Relaxed point defects in Sc2TiO5 (Cmc21)

Each is one defect in a periodic cell, named by the atoms that it adds and removes. Nearby atoms may have rearranged, and its site needn't be the most stable one. Unless it was free, the lattice is the bulk crystal's, which may come from another functional.

One interstitial F atom (FO50Sc20Ti10, charge +1), loosely relaxed in r2SCAN:
81
Lattice="0 -10.1408 0 0 0 10.2424 -9.6099 -5.0704 0" pbc="T T T"
Sc -9.586 -13.834 0.021
Ti -3.808 -11.515 1.229
Ti -9.577 -6.449 1.233
Ti -5.728 -6.432 1.231
O -5.738 -12.024 1.334
Ti -7.651 -11.496 1.25
O -7.65 -6.952 1.334
O -3.808 -6.958 1.342
Ti -1.89 -6.44 1.273
O -1.884 -1.895 1.338
O -9.576 -12.051 1.383
O -7.643 -9.766 1.847
O -3.784 -9.772 1.833
O -5.747 -4.703 1.841
O -1.878 -4.702 1.849
O -0.036 -9.774 1.877
O -7.662 -12.453 3.096
O -9.579 -7.369 3.103
O -5.734 -7.393 3.095
O -1.892 -7.37 3.084
O -3.811 -2.329 3.089
Sc -9.576 -13.274 3.196
Sc -7.658 -8.178 3.178
Sc -3.83 -8.2 3.178
Sc -5.737 -3.122 3.175
Sc -1.886 -3.112 3.175
F -8.715 -4.635 4.452
O -7.713 -9.612 4.628
O -4.072 -9.629 4.615
O -5.637 -4.539 4.634
O -1.874 -4.548 4.622
O -9.558 -12.25 5.096
O -5.73 -12.195 5.058
Sc -3.816 -11.556 5.076
Sc -7.642 -11.539 5.09
O -7.663 -7.129 5.061
O -3.807 -7.136 5.077
Sc -5.74 -6.466 5.08
Sc -1.891 -6.471 5.051
Sc -9.574 -6.447 5.092
O -1.88 -2.051 5.059
O -1.317 -9.294 5.19
Ti -4.009 -8.853 6.329
Ti -7.721 -8.799 6.343
O -1.916 -8.534 6.278
Ti -5.684 -3.737 6.349
Ti -1.889 -3.729 6.344
Ti -9.438 -13.843 6.433
O -9.593 -8.233 6.436
O -7.597 -13.328 6.493
O -5.798 -8.284 6.475
O -3.788 -3.222 6.464
O -9.393 -5.459 6.935
O -1.865 -5.501 6.928
O -3.875 -10.564 6.952
O -7.681 -10.53 6.964
O -5.737 -5.469 6.959
O -9.606 -12.921 8.144
O -3.759 -7.835 8.126
O -5.715 -12.896 8.228
O -7.664 -7.832 8.222
O -1.871 -2.775 8.213
Sc -7.621 -12.098 8.314
Sc -3.797 -12.127 8.308
Sc -9.561 -7.029 8.31
Sc -5.733 -7.042 8.304
Sc -1.895 -6.972 8.352
O -3.784 -10.7 9.749
O -7.682 -10.693 9.762
O -9.58 -5.612 9.762
O -5.716 -5.626 9.75
O -1.876 -5.611 9.761
O -7.672 -13.198 10.163
Sc -7.645 -8.753 10.214
Sc -3.795 -8.769 10.214
O -9.57 -8.111 10.188
O -5.712 -8.136 10.152
O -1.883 -8.1 10.173
Sc -5.737 -3.687 10.213
Sc -1.883 -3.675 10.224
O -3.809 -3.059 10.19

One interstitial F atom (FO50Sc20Ti10, charge +3), loosely relaxed in r2SCAN:
81
Lattice="0 -10.1408 0 0 0 10.2424 -9.6099 -5.0704 0" pbc="T T T"
Sc -3.873 -8.826 0.006
Sc -0.127 -8.842 0.04
Sc -7.707 -8.705 0.004
O -1.961 -8.178 0.005
Sc -5.649 -3.795 0.04
Sc -1.909 -3.753 0.005
O -3.819 -3.11 0.005
O -9.518 -12.096 1.316
O -5.86 -12.107 1.309
Ti -3.799 -11.542 1.285
Ti -5.769 -6.513 1.3
Ti -1.972 -6.474 1.284
Ti -0.005 -1.423 1.297
O -7.699 -7.051 1.399
O -3.859 -6.989 1.396
O -1.918 -1.911 1.392
Ti -7.68 -11.553 1.508
O -9.591 -14.89 1.895
O -7.677 -9.819 1.868
O -3.85 -9.825 1.887
O -5.793 -4.765 1.894
O -1.916 -4.755 1.886
O -1.906 -7.442 3.108
O -3.869 -2.376 3.102
O -7.687 -12.463 3.175
Sc -3.838 -8.243 3.223
Sc -0.047 -8.25 3.221
O -9.606 -7.467 3.152
O -5.788 -7.48 3.153
Sc -5.722 -3.194 3.218
Sc -1.938 -3.172 3.222
Sc -7.701 -8.252 3.255
O -3.862 -9.642 4.684
O -0.06 -9.645 4.658
O -5.734 -4.587 4.658
O -1.93 -4.569 4.684
O -7.741 -9.664 4.842
O -9.601 -12.214 5.102
O -5.774 -12.228 5.091
Sc -7.678 -11.632 5.122
Sc -3.857 -11.57 5.134
O -7.695 -7.114 5.122
O -3.822 -7.15 5.083
Sc -5.708 -6.511 5.111
Sc -1.917 -6.498 5.135
O -1.954 -2.076 5.082
Sc -0.07 -1.429 5.112
Ti -0.076 -8.856 6.375
Ti -3.855 -8.846 6.403
Ti -7.705 -8.565 6.36
Ti -5.708 -3.803 6.378
Ti -1.932 -3.771 6.403
O -7.695 -13.377 6.467
O -5.773 -8.28 6.495
O -1.931 -8.32 6.5
O -3.852 -3.254 6.5
O -0.013 -3.204 6.5
O -3.888 -10.578 7.011
O -5.744 -5.519 6.986
O -1.9 -5.501 7.011
O -0.035 -0.432 6.985
O -7.589 -10.477 7.317
O -7.705 -7.813 8.25
O -5.772 -13.084 8.295
Sc -7.696 -12.444 8.254
Sc -3.854 -12.167 8.34
O -0.014 -7.97 8.294
O -3.843 -7.886 8.262
Sc -5.735 -7.071 8.341
Sc -1.937 -7.087 8.339
O -1.945 -2.805 8.261
Sc -0.055 -1.984 8.34
O -6.873 -10.462 8.569
O -7.94 -10.734 9.603
O -3.878 -10.762 9.802
O -5.761 -5.695 9.817
O -1.926 -5.689 9.805
O -0.013 -0.603 9.816
F -7.689 -13.394 10.183
O -5.782 -8.175 10.233
O -0.008 -3.085 10.224

One interstitial F atom (FO50Sc20Ti10, atomic moments summing to 0.9 μB), loosely relaxed in r2SCAN:
81
Lattice="0 -10.1408 0 0 0 10.2424 -9.6099 -5.0704 0" pbc="T T T"
Ti -7.682 -11.548 1.234
Ti -9.604 -6.429 1.228
Ti -5.756 -6.429 1.23
Ti -3.833 -11.488 1.251
O -7.684 -6.96 1.307
O -3.842 -6.938 1.341
Ti -1.918 -6.417 1.252
O -1.915 -1.868 1.34
O -9.607 -12.035 1.359
O -5.761 -12.033 1.357
O -7.685 -9.799 1.84
O -3.841 -9.753 1.858
O -0.008 -9.772 1.855
O -5.75 -4.702 1.855
O -1.916 -4.682 1.857
O -7.686 -12.481 3.123
Sc -7.686 -8.202 3.087
O -9.599 -7.41 3.064
O -5.772 -7.407 3.065
O -1.93 -7.358 3.107
O -3.83 -2.29 3.107
Sc -3.845 -8.168 3.194
Sc -0.022 -8.2 3.207
Sc -5.74 -3.126 3.204
Sc -1.916 -3.098 3.194
F -7.707 -5.439 4.186
O -7.683 -9.554 4.678
O -3.87 -9.581 4.652
O -0.453 -9.543 4.673
O -5.336 -4.476 4.671
O -1.895 -4.512 4.65
Sc -9.546 -6.381 5.009
Sc -5.822 -6.388 5.013
O -5.752 -12.149 5.072
Sc -7.683 -11.552 5.098
Sc -3.805 -11.519 5.112
O -7.683 -7.406 5.056
O -3.894 -7.07 5.063
O -0.006 -7.082 5.075
Sc -1.952 -6.449 5.113
O -1.865 -2.002 5.063
Ti -0.057 -8.768 6.342
Ti -5.715 -3.699 6.344
O -7.684 -13.331 6.402
Ti -3.878 -8.765 6.365
Ti -1.888 -3.69 6.362
Ti -7.691 -8.859 6.531
O -9.588 -8.283 6.508
O -5.781 -8.285 6.509
O -1.961 -8.217 6.506
O -3.801 -3.148 6.501
O -9.462 -5.452 6.911
O -5.906 -5.454 6.915
O -7.689 -10.591 7.003
O -3.833 -10.498 6.983
O -1.928 -5.425 6.983
O -5.749 -12.921 8.224
O -0.01 -7.851 8.224
O -7.685 -7.848 8.241
O -3.855 -7.78 8.242
O -1.904 -2.709 8.239
Sc -7.685 -12.19 8.311
Sc -3.833 -12.091 8.316
Sc -9.609 -7.006 8.289
Sc -5.76 -7.008 8.292
Sc -1.927 -7.019 8.316
O -0.016 -0.537 9.749
O -7.683 -10.73 9.755
O -3.855 -10.675 9.773
O -5.736 -5.608 9.751
O -1.898 -5.605 9.773
O -7.685 -13.222 10.196
Sc -7.687 -8.783 10.217
Sc -0.017 -8.752 10.235
Sc -3.851 -8.738 10.224
O -9.597 -8.118 10.174
O -5.775 -8.119 10.175
O -1.928 -8.109 10.193
Sc -5.744 -3.682 10.236
Sc -1.91 -3.668 10.223
O -3.832 -3.039 10.191

One interstitial F atom (FO50Sc20Ti10, charge +2, atomic moments summing to 0.9 μB), loosely relaxed in r2SCAN:
81
Lattice="0 -10.1408 0 0 0 10.2424 -9.6099 -5.0704 0" pbc="T T T"
Sc -3.889 -8.834 0.013
Sc -0.13 -8.842 0.042
Sc -1.908 -3.759 0.024
O -3.82 -3.124 0.013
Sc -5.652 -3.814 0.057
O -5.853 -12.135 1.342
Ti -3.838 -11.564 1.295
Ti -5.78 -6.533 1.294
Ti -1.947 -6.495 1.3
Ti -0.009 -1.434 1.294
O -9.588 -12.145 1.375
Ti -7.709 -11.495 1.409
O -7.707 -7.051 1.38
O -3.863 -7.021 1.393
O -1.932 -1.933 1.391
O -9.604 -14.908 1.901
O -7.669 -9.8 1.943
O -3.862 -9.838 1.895
O -5.796 -4.791 1.906
O -1.907 -4.768 1.902
O -1.925 -7.446 3.143
O -3.878 -2.38 3.121
O -7.707 -12.508 3.179
Sc -7.713 -8.204 3.227
Sc -3.844 -8.243 3.224
Sc -0.036 -8.249 3.226
O -5.784 -7.464 3.161
Sc -5.766 -3.182 3.216
Sc -1.948 -3.167 3.225
O -0.019 -2.369 3.16
O -3.862 -9.638 4.689
O -0.036 -9.617 4.699
O -5.752 -4.559 4.683
O -1.949 -4.562 4.694
O -7.772 -9.617 4.778
O -9.607 -12.192 5.126
O -5.786 -12.199 5.102
Sc -7.695 -11.608 5.062
Sc -3.871 -11.569 5.14
O -7.705 -7.059 5.103
O -3.823 -7.141 5.097
Sc -5.704 -6.484 5.113
Sc -1.917 -6.494 5.147
O -1.963 -2.066 5.092
Sc -0.088 -1.393 5.126
Ti -7.72 -8.525 6.299
Ti -3.842 -8.831 6.406
Ti -0.027 -8.816 6.427
Ti -5.766 -3.785 6.411
Ti -1.963 -3.758 6.408
O -7.685 -13.311 6.517
O -5.778 -8.253 6.455
O -1.921 -8.308 6.523
O -3.872 -3.244 6.512
O -0.022 -3.193 6.488
O -3.849 -10.57 7.016
O -5.789 -5.512 7.002
O -1.917 -5.486 7.025
O -0.007 -0.411 7.017
O -7.549 -10.455 7.137
O -6.46 -10.499 7.944
O -7.711 -7.874 8.233
O -5.765 -13.096 8.336
O -9.606 -12.965 8.311
O -3.861 -7.888 8.259
Sc -5.762 -7.098 8.342
O -1.943 -2.806 8.269
Sc -7.645 -12.276 8.37
Sc -3.858 -12.171 8.351
Sc -1.941 -7.082 8.351
Sc -0.042 -2.002 8.352
O -3.901 -10.772 9.81
O -5.723 -5.718 9.817
O -1.932 -5.694 9.822
O -0.06 -0.614 9.816
O -7.859 -10.886 9.885
F -7.694 -13.504 10.165
Sc -7.717 -8.855 10.224
O -9.608 -8.187 10.217
O -5.809 -8.211 10.221
O -1.973 -8.196 10.23

One interstitial F atom (FO100Sc40Ti20, charge -1), loosely relaxed in r2SCAN:
161
Lattice="-5.7659 5.0704 10.2424 -7.6879 0 -10.2424 -3.8439 -10.1408 10.2424" pbc="T T T"
O -7.665 0.373 -8.366
O -7.669 0.538 -5.591
O -9.593 -2.015 -5.167
Sc -7.653 -1.411 -5.146
Ti -9.608 -3.706 -3.868
Ti -7.69 1.352 -3.87
O -9.61 1.876 -3.767
O -7.711 -3.169 -3.72
O -9.601 -5.445 -3.258
O -7.672 -0.377 -3.261
O -3.845 -0.353 -3.231
O -9.626 -2.749 -1.995
O -5.773 -2.743 -1.996
O -11.515 2.327 -1.998
O -7.688 2.321 -2.007
Sc -9.618 -7.029 -1.925
Sc -11.543 -1.969 -1.926
Sc -7.702 -1.961 -1.918
Sc -3.84 -1.978 -1.926
O -9.629 -5.603 -0.471
O -11.5 -0.55 -0.484
O -3.828 -0.553 -0.468
O -7.733 -0.547 -0.476
Sc -11.53 -8.754 0.005
O -9.617 -8.098 -0.045
Sc -9.618 -3.665 -0.001
Sc -5.762 -3.676 -0.009
O -11.547 -3.052 -0.044
O -7.687 -3.051 -0.04
O -3.831 -3.054 -0.046
Sc -11.528 1.391 -0.01
Sc -7.683 1.391 -0.007
Sc -3.85 1.386 -0.001
O -9.605 2.029 -0.032
O -5.764 2.022 -0.05
Ti -11.551 -1.353 1.244
Ti -7.673 -1.354 1.25
Ti -9.62 -6.41 1.253
O -5.751 -1.891 1.348
Ti -3.826 -1.363 1.254
Ti -13.408 3.694 1.283
Ti -9.607 3.757 1.271
O -11.543 -6.941 1.365
O -7.696 -6.909 1.354
O -9.614 -1.857 1.358
O -1.903 -1.881 1.366
O -11.508 3.166 1.358
O -7.706 3.166 1.357
O -11.677 0.367 1.83
O -7.541 0.367 1.835
O -9.623 -4.676 1.868
O -5.756 -4.689 1.865
O -3.842 0.37 1.867
O -9.618 -7.371 3.116
O -11.544 -2.308 3.111
O -7.678 -2.312 3.112
O -3.827 -2.32 3.117
O -13.404 2.742 3.117
O -5.813 2.738 3.118
O -9.607 3.073 3.117
Sc -11.537 -8.174 3.199
Sc -7.696 -8.147 3.195
Sc -13.461 -3.103 3.197
Sc -9.613 -3.07 3.197
Sc -5.753 -3.099 3.195
Sc -1.881 -3.101 3.199
Sc -11.37 1.865 3.234
Sc -7.847 1.864 3.236
Sc -3.883 1.963 3.199
F -9.61 0.673 3.522
O -13.466 -4.529 4.644
O -9.625 -4.512 4.64
O -5.766 -4.525 4.648
O -7.695 -9.553 4.667
O -1.95 -4.519 4.656
O -3.821 0.547 4.656
O -11.917 0.556 4.719
O -7.304 0.554 4.723
O -11.541 -7.092 5.072
O -7.695 -7.061 5.087
Sc -13.467 -6.467 5.112
Sc -5.768 -6.458 5.121
Sc -9.622 -6.449 5.117
O -13.46 -2.036 5.079
O -9.61 -2.009 5.076
O -5.758 -2.036 5.081
Sc -11.544 -1.361 5.1
Sc -7.674 -1.364 5.102
Sc -3.836 -1.39 5.111
O -11.496 3.013 5.106
O -7.719 3.012 5.108
Sc -9.607 3.722 5.142
Ti -7.696 -8.76 6.388
Ti -13.459 -3.709 6.365
Ti -9.616 -3.698 6.357
Ti -5.768 -3.707 6.368
Ti -11.556 1.355 6.386
Ti -7.659 1.35 6.392
Ti -3.847 1.36 6.377
O -9.615 -8.253 6.481
O -5.771 -8.255 6.483
O -15.386 -3.198 6.478
O -11.538 -3.187 6.467
O -7.689 -3.192 6.467
O -3.842 -3.191 6.477
O -9.606 1.85 6.482
O -5.74 1.903 6.527
O -13.454 -5.445 6.976
O -9.617 -5.435 6.98
O -5.755 -5.443 6.988
O -11.444 -0.386 6.989
O -7.765 -0.392 6.994
O -3.853 -0.379 6.983
O -7.69 -7.804 8.245
O -3.848 -7.822 8.24
O -9.616 -2.768 8.236
O -5.777 -2.755 8.235
O -13.457 -2.731 8.222
O -7.675 2.324 8.248
Sc -13.447 -7.023 8.327
Sc -9.617 -7.02 8.323
Sc -5.765 -7.033 8.323
Sc -11.524 -1.964 8.309
Sc -7.704 -1.975 8.314
Sc -5.751 3.12 8.333
O -13.452 -5.59 9.753
O -9.648 -5.623 9.787
O -5.781 -5.623 9.779
O -7.681 -0.552 9.772
O -11.539 -0.542 9.769
O -5.728 4.527 9.792
O -5.77 -8.123 10.205
Sc -13.46 -3.66 10.219
Sc -9.625 -3.692 10.244
Sc -5.78 -3.686 10.238
O -7.704 -3.058 10.198
O -11.537 -3.035 10.197
Sc -7.673 1.388 10.242
O -5.759 2.027 10.197
Ti -9.649 -6.452 11.526
Ti -5.783 -6.435 11.505
Ti -11.537 -1.35 11.49
Ti -7.696 -1.36 11.493
O -7.705 -6.953 11.61
O -9.615 -1.876 11.602
O -5.782 -1.895 11.59
O -9.633 -4.703 12.118
O -5.781 -4.699 12.112
O -13.456 -4.62 12.077
O -7.686 0.372 12.112
O -5.78 -7.4 13.359
Sc -9.622 -3.107 13.441
O -11.538 -2.306 13.36
O -7.697 -2.321 13.36
O -9.641 -4.532 14.894
O -7.707 -7.089 15.316
Sc -9.643 -6.482 15.342
O -9.61 -2.024 15.318
Sc -7.689 -1.387 15.358
Ti -9.618 -3.717 16.614
O -9.627 -5.444 17.228
